Relaxed surfaces of HfTiN2 (R-3m)

Miller indices refer to the conventional cell with roughly a = 3.1 Å, c = 15.1 Å. A slab's termination, or an adsorbate's site, needn't be the most stable one. Unless it was free, the lattice is the bulk crystal's, which may come from another functional.

A (2 1 -3 10) slab (13 Hf, 26 N and 13 Ti atoms), relaxed in r2SCAN+rVV10:
52
Lattice="6.178 0 0 -1.5677 8.0833 0 0 0 26.0193" pbc="T T F"
N 3.148 2.153 7.583
Hf 1.51 3.334 7.992
Ti 4.517 3.405 8.129
N -0.097 4.841 8.329
N 3.048 4.837 8.372
Hf 1.446 6.256 8.877
Ti 4.618 6.246 8.972
N 3.09 7.744 9.202
N -0.095 7.756 9.191
Hf 3.077 1.139 9.396
Ti 0.007 1.065 9.672
N 1.481 2.671 9.997
N 4.625 2.678 10
Ti -0.052 4.199 10.5
Hf 3.034 4.172 10.524
N 1.461 5.686 10.918
N 4.617 5.697 10.908
Ti -0.044 7.211 11.347
Hf 3.026 7.196 11.361
N 0.013 0.602 11.721
N 3.029 0.601 11.728
Ti 1.517 2.082 12.069
Hf 4.598 2.086 12.128
N 0.02 3.584 12.548
N 3.017 3.566 12.625
Ti 1.521 5.088 13.01
Hf 4.61 5.088 13.01
N 0.026 6.61 13.394
N 3.023 6.592 13.471
Hf 0.013 0.006 13.892
Ti 3.094 0.011 13.95
N 1.581 1.491 14.291
N 4.597 1.49 14.298
Hf 0.017 2.98 14.659
Ti 3.087 2.965 14.672
N 1.581 4.49 15.102
N 4.604 4.478 15.111
Hf 0.008 6.003 15.496
Ti 3.095 5.976 15.519
N 1.561 7.504 16.022
N 4.595 7.498 16.019
Ti 4.604 1.028 16.347
Hf 1.533 0.954 16.624
N -0.048 2.432 16.817
N 3.137 2.42 16.828
Ti 4.603 3.93 17.047
Hf 1.597 3.919 17.142
N -0.006 5.339 17.647
N 3.14 5.334 17.69
Ti 4.703 6.77 17.89
Hf 1.533 6.842 18.028
N -0.105 8.023 18.436
